Relaxed point defects in CuSSr2F3 (P4/nmm)

Each is one defect in a periodic cell, named by the atoms that it adds and removes. Nearby atoms may have rearranged, and its site needn't be the most stable one. Unless it was free, the lattice is the bulk crystal's, which may come from another functional.

Cu in place of one F atom (Cu17F47S16Sr32, charge +2), loosely relaxed in r2SCAN:
112
Lattice="8.0158 8.0158 0 -8.0158 8.0158 0 0 0 14.3901" pbc="T T T"
Cu 1.014 2.85 0.004
Cu -1.007 5.013 0.014
Cu 1.012 7.029 0.005
Cu 4.994 7.025 0.004
Cu -7.01 7.197 0.005
Cu -3.02 7.18 0.005
Cu 3.007 9.012 0.026
Cu -3.025 10.863 0.007
Cu 1.012 11.002 0.004
Cu 4.994 11.005 0.004
Cu -1.007 13.021 0.014
Cu 3.003 5.147 0.104
Cu 3.003 12.868 0.098
S -2.984 4.99 1.369
S 0.977 5.024 1.37
Cu -4.982 9.022 1.425
S 1.001 9.016 1.401
S 5.017 9.015 1.404
S -2.983 13.041 1.371
S 0.978 13.006 1.365
S 0.906 1.007 1.516
S -2.864 9.018 1.507
Sr 3.004 3.398 2.847
Sr -5.011 6.614 2.848
Sr -1.009 3.017 2.871
Sr -0.994 6.998 2.876
Sr 3.008 7.097 2.85
Sr 3.007 10.939 2.853
Sr -0.992 11.037 2.875
Sr -1.006 15.016 2.869
F -2.986 2.992 4.3
F 1.135 2.954 4.328
F -1.001 5.007 4.32
F 0.985 7.025 4.302
F 5.03 7.025 4.3
F -6.879 7.065 4.326
F -3.142 7.067 4.324
F -0.999 9.018 4.314
F 3.007 9.016 4.329
F 7.014 9.015 4.309
F -3.142 10.969 4.327
F 0.985 11.008 4.303
F -1.001 13.027 4.32
F 3.006 5.177 4.388
F 3.005 12.857 4.387
Sr 0.895 1.002 5.822
Sr -3.002 4.995 5.79
Sr 0.994 5.024 5.795
Sr 5.017 5.023 5.793
Sr -2.9 9.015 5.821
Sr 1.017 9.016 5.779
Sr 4.996 9.019 5.778
Sr 0.997 13.01 5.792
F -5.011 9.016 7.043
F 0.978 2.998 7.236
F -5.012 5.023 7.234
F -1.004 5.01 7.228
F 3.007 4.995 7.233
F -2.984 7.02 7.236
F 1.009 7.007 7.231
F 5.003 7.008 7.229
F 3.007 9.016 7.244
F -2.983 11.011 7.236
F 1.008 11.026 7.23
F 5.001 11.028 7.228
F -1.001 13.025 7.23
F 0.977 15.038 7.236
F -0.975 9.015 7.253
F 6.986 9.018 7.252
Sr -1.034 3.029 8.699
Sr 3.004 3.011 8.672
Sr -5.01 7.005 8.672
Sr -0.974 6.989 8.701
Sr 3.006 7.004 8.705
Sr 6.983 6.992 8.701
Sr -0.973 11.041 8.701
Sr 3.005 11.029 8.704
F 0.99 3.018 10.126
F -2.998 7 10.129
F -5.012 9.016 10.099
F -0.938 9.014 10.111
F 3.004 9.016 10.144
F 6.945 9.018 10.108
F -2.997 11.03 10.126
F 0.991 15.018 10.128
F -3.017 3.015 10.166
F -5.012 5.028 10.16
F -1.003 5.009 10.171
F 3.006 4.989 10.158
F 1.011 7.001 10.167
F 5 7.002 10.168
F 1.01 11.03 10.168
F -1.002 13.025 10.17
Sr 0.903 1.004 11.461
Sr -2.914 9.017 11.467
Sr -3.002 5 11.596
Sr 0.997 5.014 11.596
Sr 5.014 5.013 11.595
Sr 1.033 9.016 11.587
Sr 4.974 9.017 11.584
Sr 0.997 13.017 11.598
S 3.006 7.021 13.049
S 3.006 11.001 13.046
S -0.976 2.999 13.07
S 3.009 3.11 13.066
S -5.009 6.904 13.076
S -1.026 7.018 13.068
S -1.028 11.015 13.069
S -0.976 15.034 13.071
Cu -5.021 9.013 13.533
Cu -0.838 9.017 14.296
Cu 6.832 9.018 14.285

Cu in place of one F atom (Cu17F47S16Sr32, charge +1, atomic moments summing to 0.4 μB), relaxed in r2SCAN:
112
Lattice="8.0158 8.0158 0 -8.0158 8.0158 0 0 0 14.3901" pbc="T T T"
Cu 0.985 2.967 0.002
Cu -1.007 5.011 0.006
Cu 3.006 5.077 0.041
Cu -7.03 7.054 0.001
Cu -3.007 7.066 0.019
Cu 3.013 9.017 0.005
Cu -3.007 10.969 0.02
Cu -1.007 13.022 0.005
Cu 3.005 12.958 0.04
S 0.938 1.001 1.382
S -2.99 4.973 1.36
S 0.984 5.043 1.356
S 5.026 5.043 1.36
S -2.842 9.017 1.372
S 1.02 9.017 1.388
S 5.02 9.016 1.384
S 0.983 12.99 1.355
Cu -4.944 9.016 1.972
Sr -0.989 3.013 2.844
Sr -1.012 7.003 2.849
Sr 3.008 7.104 2.836
Sr 3.009 10.929 2.836
Sr -1.01 11.031 2.849
Sr -0.991 15.017 2.844
Sr 2.998 3.483 2.901
Sr -5.021 6.534 2.901
F -0.977 0.998 4.271
F -2.972 2.979 4.273
F 1.061 3.046 4.311
F -1.002 5.006 4.303
F -6.958 6.967 4.31
F -3.07 6.967 4.307
F 0.972 7.038 4.275
F 5.041 7.036 4.273
F -1.023 9.018 4.281
F 3.007 9.017 4.321
F 0.974 10.998 4.275
F -3.069 11.068 4.307
F -1.002 13.026 4.304
F 3.004 5.239 4.436
F 3.003 12.794 4.436
Sr 0.976 0.999 5.727
Sr -2.984 9.017 5.721
Sr -2.984 4.969 5.799
Sr 0.976 5.049 5.801
Sr 5.032 5.048 5.8
Sr 0.992 9.018 5.76
Sr 5.02 9.016 5.758
Sr 0.976 12.984 5.803
F -5.012 9.016 7.109
F -0.983 1 7.204
F 0.996 2.997 7.205
F 3.004 5.011 7.245
F -7.02 7.02 7.206
F -3.005 7.021 7.203
F 0.989 7.033 7.239
F 5.016 7.031 7.238
F -1.025 9.018 7.205
F 3.006 9.017 7.216
F -3.004 11.012 7.204
F 0.991 11.002 7.24
F 5.018 11.001 7.237
F 3.005 13.021 7.245
F -1.005 5.011 7.252
F -1.005 13.022 7.253
Sr -1.001 3.002 8.696
Sr -5.011 7.016 8.671
Sr -1.012 7.02 8.699
Sr 3.003 7.018 8.697
Sr 7.014 7.015 8.696
Sr -5.011 11.018 8.671
Sr -1.011 11.013 8.7
Sr 3.005 11.015 8.697
F 1.003 3.008 10.141
F -5.012 5.016 10.15
F -3.016 7.014 10.145
F 0.999 7.013 10.148
F -5.015 9.017 10.13
F -0.997 9.016 10.148
F 6.993 9.017 10.136
F -3.016 11.02 10.145
F 0.999 11.02 10.148
F 1.004 15.025 10.141
F -3.007 3.007 10.151
F -1.005 5.01 10.152
F 3.004 5.002 10.15
F 5.008 7.012 10.151
F 3.005 9.017 10.152
F -1.005 13.024 10.153
Sr 0.969 1.001 11.539
Sr -3.007 5.005 11.585
Sr 0.999 5.016 11.584
Sr 5.009 5.013 11.586
Sr -2.991 9.017 11.561
Sr 1.01 9.016 11.578
Sr 4.997 9.017 11.581
Sr 0.999 13.017 11.585
S -0.996 3.008 13.045
S -1.007 7.002 13.042
S 3.007 7.021 13.043
S -1.007 11.031 13.042
S 3.006 11.014 13.043
S -0.996 15.026 13.045
S 3.013 3.057 13.061
S -5.003 6.962 13.06
Cu -5.086 9.017 13.978
Cu -0.864 9.017 14.298
Cu 6.928 9.017 14.32
Cu 1.006 7.045 14.385
Cu 5.004 7.043 14.387
Cu 1.005 10.988 14.385
Cu 5.004 10.989 14.387

Cu in place of one S atom (Cu17F48S15Sr32, charge +1), relaxed in r2SCAN:
112
Lattice="8.0158 8.0158 0 -8.0158 8.0158 0 0 0 14.3901" pbc="T T T"
Cu -1.008 5.077 0.003
Cu 3.013 5.076 0.004
Cu 1.002 7.029 0.008
Cu -1.001 9.018 0.003
Cu 3.006 9.018 0.004
Cu 1.001 11.001 0.011
Cu -1.008 12.959 0.003
Cu 3.013 12.96 0.003
Cu -7.012 9.013 1.006
S -3.006 5.011 1.352
S 1.002 5.022 1.369
S 5.011 5.01 1.352
S -3 9.017 1.385
S 1.002 9.016 1.352
S 5.007 9.017 1.383
S 1.002 13.012 1.37
Sr -1.037 3.041 2.819
Sr 3.042 3.042 2.819
Sr -4.974 6.978 2.819
Sr -0.998 7.019 2.832
Sr 3.004 7.019 2.832
Sr 6.978 6.978 2.819
Sr -0.998 11.016 2.832
Sr 3.003 11.016 2.832
F -0.991 1.002 4.217
F 1.003 2.997 4.217
F -7.013 7.023 4.217
F -5.02 9.018 4.218
F -3.01 3.01 4.273
F -5.005 5.004 4.272
F -1.006 5.016 4.272
F 3.01 5.015 4.272
F -3.001 7.009 4.273
F 1.003 7.014 4.264
F 5.006 7.01 4.273
F -1.003 9.017 4.267
F 3.008 9.017 4.267
F -3 11.026 4.274
F 1.003 11.021 4.264
F -1.006 13.02 4.272
Sr 1.001 1.002 5.703
Sr -3.006 5.009 5.745
Sr 1.002 5.004 5.723
Sr 5.01 5.011 5.743
Sr -3.012 9.018 5.725
Sr 1.003 9.018 5.735
Sr 5.017 9.018 5.725
Sr 1.003 13.031 5.722
F -0.994 1.002 7.187
F -3 3.002 7.201
F 1.002 2.999 7.186
F -5.014 5.017 7.201
F -0.997 5.005 7.2
F 3.002 5.004 7.201
F -7.014 7.021 7.186
F -3.012 7.018 7.201
F 1.002 7.008 7.193
F 5.016 7.018 7.202
F -5.018 9.018 7.187
F -1.008 9.019 7.194
F 3.012 9.018 7.194
F -3.012 11.019 7.201
F 1.002 11.028 7.193
F -0.997 13.032 7.2
Sr -0.997 3.003 8.666
Sr 3 3.003 8.667
Sr -5.015 7.018 8.668
Sr -1.004 7.01 8.657
Sr 3.008 7.011 8.657
Sr 7.019 7.019 8.667
Sr -1.004 11.026 8.658
Sr 3.009 11.026 8.657
F -0.999 1.003 10.142
F -3.002 3.01 10.135
F 1.002 3.004 10.142
F -5.009 5.015 10.138
F -1.004 5.006 10.137
F 3.008 5.006 10.138
F -7.014 7.017 10.142
F -3.01 7.012 10.135
F 1.002 7.016 10.12
F 5.014 7.011 10.135
F -5.013 9.019 10.141
F -0.999 9.018 10.119
F 3.003 9.018 10.118
F -3.011 11.027 10.135
F 1.002 11.021 10.12
F -1.005 13.031 10.137
Sr -2.992 9.019 11.548
Sr 4.995 9.019 11.549
Sr 1.002 1.003 11.597
Sr -3.006 5.01 11.572
Sr 1.002 5.023 11.556
Sr 5.01 5.01 11.574
Sr 1.003 9.018 11.564
Sr 1.001 13.013 11.555
S -0.995 7.023 13.016
S 2.999 7.023 13.017
S -0.995 11.014 13.017
S 2.998 11.014 13.017
S -0.99 2.995 13.093
S 2.993 2.995 13.094
S -5.023 7.025 13.093
S -0.99 15.039 13.092
Cu 1.001 3.166 14.345
Cu -4.842 9.018 14.339
Cu 6.851 9.017 14.335
Cu 1.001 14.861 14.343
Cu -2.944 7.013 14.371
Cu 4.947 7.013 14.371
Cu -2.943 11.023 14.373
Cu 4.946 11.021 14.373

Cu in place of one S atom (Cu17F48S15Sr32, charge -1), loosely relaxed in r2SCAN:
112
Lattice="8.0158 8.0158 0 -8.0158 8.0158 0 0 0 14.3901" pbc="T T T"
Cu -1.143 1.44 0.236
Cu 0.602 3.157 0.192
Cu -6.616 6.869 0.187
Cu -4.871 8.592 0.228
Cu 1 1.005 1.062
S 5.01 5.011 1.348
S 0.987 5.135 1.342
S -2.878 9.001 1.343
S 4.884 9.032 1.343
S 1.018 12.901 1.341
S -3.006 5.01 1.382
S 1.002 9.018 1.391
Sr 7.039 7.048 2.683
Sr -5.035 10.988 2.685
Sr -4.967 6.967 2.849
Sr -0.985 7.033 2.813
Sr 3.016 7.004 2.793
Sr -1.013 11.033 2.792
Sr 2.989 11.002 2.812
Sr -1.05 3.059 2.857
F -0.994 1 4.241
F 1.009 2.996 4.236
F 3.004 4.987 4.236
F -7.021 7.025 4.236
F 5.031 7.019 4.236
F -5.018 9.021 4.241
F -3.028 11.016 4.237
F -1 13.049 4.235
F -1 5.045 4.304
F -2.977 7.015 4.299
F 1.017 7.016 4.278
F -1.001 9.032 4.281
F 3.004 9.004 4.281
F 0.987 11.02 4.277
F 4.977 11.021 4.301
F 3.003 12.994 4.301
Sr 1.002 1.002 5.702
Sr 1.021 4.997 5.71
Sr 5.01 5.01 5.679
Sr -3.019 9.033 5.712
Sr 1.003 9.017 5.723
Sr 5.022 9.002 5.712
Sr 0.983 13.039 5.709
Sr -3.005 5.009 5.752
F -0.992 0.994 7.194
F -2.992 2.992 7.197
F 1.01 2.996 7.192
F -5.024 5.023 7.195
F -0.987 4.995 7.197
F 3.017 4.999 7.193
F -7.02 7.023 7.192
F -3.019 7.027 7.196
F 1.018 7.007 7.187
F 5.021 7.004 7.193
F -5.019 9.024 7.194
F -1.008 9.031 7.188
F 3.012 9.003 7.188
F -3.016 11.031 7.193
F 0.987 11.028 7.186
F -1.012 13.034 7.193
Sr -0.992 7.021 8.645
Sr 2.997 11.013 8.645
Sr -0.977 2.981 8.688
Sr 2.995 2.995 8.692
Sr -5.033 7.036 8.689
Sr 3.023 6.999 8.673
Sr -1.017 11.035 8.672
Sr -0.99 15.039 8.692
F -0.974 5.02 10.07
F 3.014 4.999 10.134
F -2.994 7.042 10.064
F 1.011 7.007 10.105
F 5.023 7.007 10.136
F -1.009 9.024 10.106
F 3.014 9.01 10.107
F -3.017 11.027 10.135
F 0.993 11.026 10.104
F 4.999 10.994 10.068
F -1.008 13.034 10.134
F 2.977 13.014 10.066
F -0.977 0.991 10.172
F 1.011 2.982 10.168
F -7.022 7.036 10.168
F -5.034 9.027 10.169
Sr -3.011 5.014 11.48
Sr 1.008 5 11.599
Sr 5.01 5.009 11.617
Sr -3.017 9.017 11.596
Sr 1.003 9.017 11.551
Sr 5.021 9.015 11.598
Sr 1.002 13.034 11.597
Sr -7.012 9.016 11.764
S -1.147 3.144 12.886
S -4.864 6.875 12.884
S 3.011 7.022 12.992
S -0.961 7.052 12.965
S -1.006 11.012 12.991
S 2.967 10.982 12.966
S 2.954 2.979 13.176
S -0.946 15.052 13.174
Cu -2.914 6.949 14.335
Cu 5.004 7.044 14.344
Cu -2.997 10.993 14.347
Cu 4.912 11.091 14.336
Cu -1.063 5.107 14.355
Cu 3.008 5.06 14.36
Cu 1.011 7.082 14.363
Cu -0.935 9.022 14.369
Cu 2.94 9.013 14.37
Cu 0.993 10.953 14.362
Cu 3.062 12.936 14.356
Cu -1.002 12.973 14.359

Cu in place of one S atom (Cu17F48S15Sr32, charge -3), loosely relaxed in r2SCAN:
112
Lattice="8.0158 8.0158 0 -8.0158 8.0158 0 0 0 14.3901" pbc="T T T"
Cu 0.785 3.128 0.367
Cu -4.832 8.929 0.377
Cu 0.981 14.865 0.403
Cu 6.886 9.064 0.455
Cu -6.977 9.013 1.096
S 5.011 5.014 1.347
S 1.001 5.216 1.335
S -2.761 9.021 1.329
S 4.789 9.012 1.336
S 1.006 12.778 1.338
S -3.013 5.006 1.365
S 1.01 9.009 1.447
Sr 2.977 2.993 2.729
Sr -1.017 3.005 2.809
Sr -5.025 7.016 2.772
Sr -0.993 7.021 2.778
Sr 3.002 7.012 2.77
Sr -1 11.015 2.771
Sr 2.994 11.008 2.776
Sr -0.998 15.031 2.776
F 0.997 2.998 4.287
F -1.001 5.029 4.29
F 2.996 5.016 4.271
F -7.018 7.017 4.294
F -2.995 7.02 4.276
F 1.003 7.015 4.287
F 4.991 7.019 4.279
F -5.025 9.018 4.282
F -1.002 9.019 4.291
F 3.005 9.013 4.292
F 7.015 9.014 4.301
F -3.005 11.014 4.263
F 0.999 11.018 4.289
F 4.982 11.017 4.293
F -0.999 13.007 4.28
F 2.998 13.01 4.283
Sr 1.002 1.002 5.726
Sr -3.01 5.015 5.714
Sr 1.005 5.002 5.709
Sr 5.003 5.004 5.697
Sr -3.02 9.023 5.702
Sr 1.002 9.017 5.699
Sr 5.014 9.015 5.718
Sr 0.999 13.031 5.712
F -0.997 1.004 7.211
F -2.99 3.006 7.193
F 1.004 3.001 7.206
F -5.014 5.028 7.193
F -0.999 4.997 7.188
F 3.004 4.997 7.188
F -7.014 7.02 7.208
F -3.023 7.022 7.187
F 1.004 7.015 7.173
F 5.025 7.012 7.187
F -5.016 9.021 7.207
F -1.005 9.021 7.17
F 3.006 9.022 7.178
F -3.021 11.02 7.183
F 1.005 11.022 7.176
F -1.004 13.041 7.186
Sr -0.999 7.02 8.642
Sr 3.007 7.021 8.645
Sr -0.997 11.021 8.643
Sr -0.975 2.985 8.722
Sr 2.985 2.985 8.722
Sr -5.033 7.043 8.722
Sr 7.04 7.04 8.723
Sr 3.009 11.024 8.651
F 2.993 5.037 10.048
F -2.98 11.006 10.047
F -0.98 5.036 10.052
F -2.984 7.039 10.054
F 1.005 7.022 10.08
F 4.993 7.04 10.055
F -0.996 9.021 10.083
F 3.014 9.023 10.085
F 1.007 11.026 10.083
F 4.996 11.006 10.062
F -0.977 13.006 10.052
F 2.991 13.011 10.06
F -0.972 1.006 10.177
F 1.006 2.988 10.167
F -7.01 7.039 10.173
F -5.031 9.021 10.174
Sr -3.002 5.017 11.526
Sr 5.016 5.014 11.528
Sr 1.013 9.025 11.549
Sr 1.012 5.003 11.599
Sr -3.012 9.028 11.604
Sr 5.029 9.021 11.61
Sr 1.005 13.038 11.608
Sr -6.999 9.025 11.97
S -1.097 3.144 12.867
S -4.878 6.912 12.882
S -4.877 11.151 12.859
S -1.099 14.916 12.864
S -0.975 7.039 12.973
S 2.999 7.036 12.983
S -0.979 11.008 12.984
S 3.009 11.012 12.991
Cu -2.933 2.997 14.349
Cu -3.023 7.008 14.345
Cu 5.086 7.024 14.342
Cu 1.007 7.096 14.319
Cu -0.867 9.013 14.333
Cu 2.887 9.005 14.338
Cu 1.01 10.895 14.309
Cu -3.069 11.005 14.345
Cu 2.969 4.933 14.355
Cu -1.039 4.997 14.359
Cu -5.016 5.072 14.353
Cu -0.997 13.087 14.355

Cu in place of one S atom (Cu17F48S15Sr32, charge -2, atomic moments summing to 0.5 μB), relaxed in r2SCAN:
112
Lattice="8.0158 8.0158 0 -8.0158 8.0158 0 0 0 14.3901" pbc="T T T"
Cu -1.141 1.429 0.331
Cu 0.645 3.15 0.316
Cu -6.669 6.864 0.31
Cu -4.88 8.588 0.327
Cu 0.998 0.998 1.106
S 5.01 5.008 1.329
S 1.004 5.179 1.338
S -2.849 9.014 1.327
S 4.849 9.021 1.329
S 1 12.854 1.34
S -3.006 5.01 1.395
S 1.001 9.018 1.4
Sr 7.036 7.047 2.682
Sr -5.035 10.985 2.678
Sr -0.984 7.037 2.792
Sr 3.015 7.007 2.77
Sr -1.012 11.027 2.77
Sr 2.987 10.997 2.793
Sr -1.031 3.043 2.863
Sr -4.985 6.974 2.86
F 3.002 5 4.237
F 5.017 7.022 4.239
F -3.016 11.013 4.237
F -0.998 13.033 4.238
F -0.997 1.001 4.264
F 1.01 3 4.26
F -0.999 5.048 4.302
F -2.976 7.015 4.296
F 1.014 7.017 4.271
F -5.017 9.017 4.261
F -1.002 9.028 4.275
F 3.005 9.005 4.277
F 0.989 11.017 4.272
F 4.977 11.02 4.298
F 3.002 12.986 4.302
F 0.993 15.033 4.261
Sr 1.002 1.002 5.709
Sr -3.006 5.01 5.745
Sr 1.021 5.003 5.705
Sr 5.01 5.01 5.671
Sr -3.016 9.033 5.706
Sr 1.001 9.017 5.703
Sr 5.019 9.003 5.708
Sr 0.983 13.031 5.706
F -0.994 0.999 7.203
F -2.989 2.995 7.198
F 1.008 3 7.2
F -5.023 5.026 7.198
F -0.988 4.995 7.198
F 3.015 5.001 7.185
F -7.017 7.02 7.2
F -3.022 7.025 7.198
F 1.007 7.013 7.18
F 5.023 7.007 7.185
F -5.017 9.022 7.203
F -1.004 9.021 7.18
F 3.008 9.015 7.18
F -3.017 11.028 7.184
F 0.998 11.022 7.18
F -1.01 13.036 7.186
Sr -0.977 2.984 8.71
Sr 2.993 2.995 8.71
Sr -5.033 7.037 8.71
Sr -0.999 7.016 8.654
Sr 3.012 7.013 8.657
Sr 7.03 7.029 8.709
Sr -1.006 11.024 8.657
Sr 3.005 11.02 8.655
F -0.977 5.023 10.079
F 3.001 5.026 10.083
F -2.994 7.039 10.077
F 1.005 7.014 10.098
F 5.002 7.027 10.09
F -1.005 9.019 10.102
F 3.012 9.017 10.102
F -2.993 11.012 10.087
F 1.001 11.024 10.098
F 5 10.998 10.077
F -0.991 13.014 10.085
F 2.984 13.014 10.079
F -0.97 0.999 10.182
F 1.007 2.98 10.176
F -7.016 7.043 10.177
F -5.039 9.023 10.18
Sr -3.004 5.01 11.51
Sr 1.019 5 11.607
Sr 5.013 5.011 11.582
Sr -3.02 9.031 11.61
Sr 1.004 9.019 11.559
Sr 5.025 9.009 11.612
Sr 0.99 13.038 11.609
Sr 1.005 1.005 11.851
S -1.119 3.127 12.905
S -4.89 6.895 12.905
S 3.086 3.102 12.96
S -0.978 7.036 12.972
S 2.987 7.039 12.984
S -0.979 10.998 12.983
S 2.983 11.001 12.972
S -1.072 14.94 12.972
Cu -3.073 3.08 14.343
Cu -2.94 6.943 14.343
Cu 1.005 7.088 14.341
Cu 5.029 7.053 14.336
Cu 0.998 10.945 14.341
Cu -3.024 10.977 14.334
Cu 2.988 5 14.356
Cu -1.051 5.066 14.361
Cu -0.927 9.02 14.355
Cu 2.928 9.016 14.356
Cu -0.986 13.028 14.358
Cu 3.053 12.972 14.361

Cu in place of one Sr atom (Cu17F48S16Sr31, charge -1), loosely relaxed in r2SCAN:
112
Lattice="8.0158 8.0158 0 -8.0158 8.0158 0 0 0 14.3901" pbc="T T T"
Cu 3.02 5.041 0.003
Cu -0.947 5.073 0.059
Cu -0.945 12.925 0.054
Cu 6.903 9.084 0.401
S 1.035 13.045 1.347
S 0.984 0.999 1.43
S -2.957 4.981 1.365
S 1.026 5.015 1.361
S -3.014 9.021 1.355
S 0.985 9.026 1.36
S 4.922 9.016 1.397
S -2.959 13.054 1.363
Sr -4.991 7.011 2.783
Sr -0.988 7.029 2.803
Sr 2.998 7.01 2.809
Sr -4.993 11.032 2.772
Sr -0.991 11.014 2.802
Sr 3.001 11.031 2.807
Sr -1.001 14.999 2.84
Sr -0.994 3.052 2.851
F 1.021 3.028 4.242
F -6.998 6.998 4.241
F -2.998 7.013 4.247
F -4.996 9.022 4.222
F 7.002 9.024 4.243
F -3.001 11.027 4.245
F -3.008 3.018 4.27
F -4.998 5.015 4.254
F -0.993 5.038 4.282
F 3.016 5.009 4.252
F 1.008 7.025 4.27
F 5.006 7.01 4.271
F -0.989 9.023 4.264
F 3.003 9.023 4.26
F 1.008 11.021 4.264
F -0.992 13.007 4.275
Sr -2.999 5.02 5.735
Sr 1.014 5.015 5.731
Sr -7.007 9.02 5.686
Sr -3.003 9.02 5.712
Sr 1.008 9.022 5.735
Sr 5.011 9.021 5.726
Sr -3 13.023 5.73
Sr 1.013 13.028 5.731
F -0.992 1.003 7.137
F 1.006 2.999 7.125
F -7.011 7.025 7.126
F -5.01 9.018 7.114
F -3.005 3.009 7.184
F -5.002 5.006 7.179
F -0.993 5.014 7.189
F 3.014 5.017 7.18
F -2.988 7.021 7.178
F 1.007 7.019 7.196
F 5.008 7.016 7.183
F -0.995 9.019 7.193
F 3.009 9.02 7.193
F -2.989 11.02 7.174
F 1.006 11.023 7.195
F -0.996 13.023 7.186
Sr -0.974 2.98 8.682
Sr -5.022 7.04 8.667
Sr -1.002 7.007 8.679
Sr 3.014 7.003 8.668
Sr 7.038 7.038 8.68
Sr -5.02 10.997 8.664
Sr -1.005 11.028 8.677
Sr 3.014 11.034 8.666
F 1.015 3.174 9.973
F -4.825 9.019 9.958
F 6.853 9.015 10.024
F 1.01 14.859 9.972
F -3.022 3.029 10.128
F -4.967 4.998 10.124
F -1.016 5.02 10.138
F 3.049 5.02 10.125
F -2.986 6.983 10.13
F 1.011 7.002 10.13
F 4.993 6.988 10.128
F -1.009 9.017 10.132
F 2.987 9.019 10.105
F 1.01 11.028 10.126
F -2.987 11.05 10.131
F -1.02 13.013 10.132
Sr 1.034 4.941 11.547
Sr -3.087 9.019 11.544
Sr 4.995 9.016 11.531
Sr 1.028 13.088 11.54
Sr -2.996 5.017 11.572
Sr 0.993 9.016 11.571
Sr -2.996 13.014 11.576
Cu -0.018 0.957 12.664
S -0.979 3.009 12.988
S -0.968 7.005 13.024
S 3.031 7.029 13.032
S -0.962 11.01 13.022
S 3.042 11.012 13.035
S -1 14.987 12.994
S -4.957 6.975 13.067
S -4.948 11.074 13.08
Cu 1.04 2.739 14.195
Cu -7.001 7.163 14.271
Cu -5.072 8.999 14.254
Cu -2.941 3.014 14.365
Cu -4.966 5.003 14.385
Cu -2.958 7.023 14.361
Cu 1.035 7.001 14.372
Cu 5.06 7.025 14.373
Cu -1.032 9.001 14.387
Cu 2.954 9.015 14.366
Cu -2.944 11.014 14.36
Cu 1.051 11.032 14.366

Cu in place of one Sr atom (Cu17F48S16Sr31, charge -2, atomic moments summing to 0.7 μB), loosely relaxed in r2SCAN:
112
Lattice="8.0158 8.0158 0 -8.0158 8.0158 0 0 0 14.3901" pbc="T T T"
Cu 2.989 5.09 0.043
Cu 4.944 7.019 0.031
Cu -2.88 7.083 0.033
Cu -0.969 9.042 0.003
Cu 3.002 9.012 -0.001
Cu -2.926 11.001 0.032
Cu 4.924 11.016 0.031
Cu 3.031 12.94 0.049
Cu -0.992 12.954 0.034
Cu -0.971 5.189 0.051
Cu 7.004 8.982 0.116
Cu 1.024 14.896 0.102
S -3 5.04 1.439
S 1.014 5.129 1.408
S -2.901 9.04 1.415
S 5.025 9.026 1.366
S 1.05 9.056 1.4
S 1.005 12.988 1.395
S -2.966 13.063 1.415
S -7.03 8.948 1.45
Sr -0.961 3.045 2.746
Sr 3.002 3.005 2.695
Sr -4.968 7.04 2.771
Sr 3.004 7.026 2.815
Sr -0.964 7.052 2.822
Sr -0.99 11.015 2.822
Sr 3.03 11.036 2.823
Sr -0.993 15.023 2.82
F -1.004 1.023 4.231
F 1.025 3.029 4.212
F 3.021 5.002 4.239
F -6.989 6.998 4.245
F -4.986 9.04 4.218
F -3.018 11.037 4.239
F -2.969 3.019 4.25
F -4.993 5.029 4.264
F -0.979 5.024 4.265
F -2.986 7.035 4.274
F 1.03 7.049 4.308
F 5.017 7.028 4.278
F -0.969 9.042 4.311
F 3.027 9.038 4.277
F 1.027 11.033 4.279
F -0.988 13.024 4.285
Sr 1.016 1.017 5.662
Sr -2.985 5.025 5.715
Sr 1.025 5.012 5.708
Sr 5.01 5.012 5.717
Sr -3.007 9.044 5.712
Sr 5.036 9.04 5.724
Sr 1.022 13.04 5.73
Sr 1.027 9.039 5.753
F -0.974 1.011 7.132
F 1.01 3.006 7.118
F -7.008 7.037 7.134
F -5.015 9.029 7.122
F -2.997 3.026 7.183
F -4.991 5.018 7.187
F -0.983 5.035 7.181
F 3.017 5.031 7.185
F -2.99 7.033 7.182
F 1.017 7.026 7.207
F 5.016 7.024 7.184
F -0.993 9.037 7.204
F 3.03 9.033 7.21
F -2.993 11.036 7.186
F 1.014 11.04 7.217
F -0.995 13.03 7.188
Sr -0.972 3.003 8.677
Sr 2.986 2.996 8.672
Sr -1.004 7.026 8.686
Sr 3.03 7.017 8.691
Sr 7.037 7.041 8.687
Sr -5.022 7.051 8.678
Sr -1.012 11.04 8.693
Sr 3.035 11.044 8.686
F 1.007 3.225 9.961
F -4.826 9.033 9.968
F 6.844 9.03 9.979
F 1.008 14.864 9.994
F -3.008 3.049 10.137
F -4.978 5.01 10.132
F -1.022 5.046 10.128
F 3.031 5.03 10.139
F -2.991 7.01 10.134
F 1.013 7.02 10.13
F 5.004 6.995 10.145
F -1.019 9.035 10.142
F 3.031 9.033 10.138
F 1.013 11.036 10.126
F -3.002 11.052 10.14
F -1.026 13.015 10.14
Sr -2.99 5.04 11.583
Sr 1.001 4.959 11.578
Sr 4.985 4.992 11.594
Sr -3.099 9.032 11.589
Sr 1.004 9.026 11.578
Sr 5.087 9.045 11.575
Sr 1.018 13.074 11.567
Cu -7.594 8.357 12.549
S 3.01 7.047 13.019
S -0.949 7.098 13.002
S -0.982 11.021 13.017
S 2.984 11.008 13.028
S -1.142 14.87 13.009
S -1.169 3.251 13.111
S -4.83 6.86 13.097
S 3.065 3.081 13.187
Cu 0.825 2.475 13.606
Cu -5.544 8.838 13.849
Cu 1.016 7.05 14.38
Cu 0.993 10.995 14.38
